Relaxed point defects in Hg3TeS2 (C2)

Each is one defect in a periodic cell, named by the atoms that it adds and removes. Nearby atoms may have rearranged, and its site needn't be the most stable one. Unless it was free, the lattice is the bulk crystal's, which may come from another functional.

One Hg vacancy (Hg35S24Te12), relaxed in r2SCAN+rVV10:
71
Lattice="-3.9737 -6.4152 9.7468 3.9737 -6.4152 -9.7468 23.2342 0 -19.6468" pbc="T T T"
Hg 25.983 -5.755 -27.653
S 25.292 -7.473 -26.092
Hg 23.425 -5.505 -24.412
S 21.21 -7.542 -22.965
Hg 20.515 -5.794 -21.442
Te 23.217 -10.544 -19.663
Te 23.201 -6.26 -19.662
Te 23.153 -1.991 -19.675
Te 19.354 -8.477 -19.582
Te 19.434 -4.159 -19.617
Hg 22.025 -7.888 -17.875
Hg 18.184 -5.794 -17.899
Hg 22.046 -3.63 -17.851
Hg 18.451 -10.165 -17.72
S 21.332 -9.621 -16.314
S 17.51 -7.472 -16.274
S 17.591 -3.214 -16.317
S 13.768 -5.275 -16.203
S 21.413 -5.334 -16.248
Hg 15.711 -9.894 -14.953
Hg 15.773 -5.411 -14.911
Hg 11.557 -7.74 -14.752
Hg 19.39 -3.29 -14.769
Hg 19.329 -7.539 -14.74
S 13.512 -7.89 -13.43
S 17.348 -9.672 -13.215
S 17.422 -5.322 -13.205
S 9.738 -5.331 -12.996
S 13.266 -3.26 -12.791
Hg 13.37 -5.633 -12.693
Hg 16.568 -7.928 -11.724
Hg 16.675 -3.585 -11.657
Hg 12.805 -10.103 -11.594
Hg 9.012 -7.865 -11.544
Hg 12.267 -2.555 -10.518
Te 15.293 -6.261 -10.042
Te 11.642 -8.351 -9.905
Te 7.803 -6.28 -9.743
Te 11.247 -4.615 -8.951
Hg 14.197 -7.9 -8.188
Hg 10.216 -9.709 -8.017
Hg 6.509 -7.902 -8.049
Hg 6.567 -3.642 -8.037
Hg 10.115 -0.913 -7.987
S 10.213 -3.384 -7.109
S 13.693 -5.463 -6.467
S 5.885 -9.613 -6.438
S 9.517 -7.751 -6.35
S 5.899 -5.34 -6.447
Hg 7.791 -5.405 -5.017
Hg 7.75 -9.419 -4.925
Hg 11.402 -7.688 -4.949
Hg 3.889 -7.557 -4.922
Hg 3.87 -3.299 -4.868
S 9.65 -5.199 -3.583
S 5.694 -7.491 -3.389
S 5.699 -3.203 -3.36
S 1.921 -9.598 -3.304
S 1.989 -5.347 -3.239
Hg 1.167 -7.882 -1.777
Hg 5.124 -5.726 -1.797
Hg 1.199 -3.562 -1.789
Hg 1.371 -12.193 -1.665
Hg 5.044 -10.019 -1.71
Te 7.739 -6.355 -0.251
Te 3.836 -8.363 0.031
Te 3.862 -4.123 -0.007
Hg 2.545 -5.669 1.76
S 1.8 -7.44 3.269
Hg -0.012 -5.378 4.941
S -2.085 -7.504 6.421
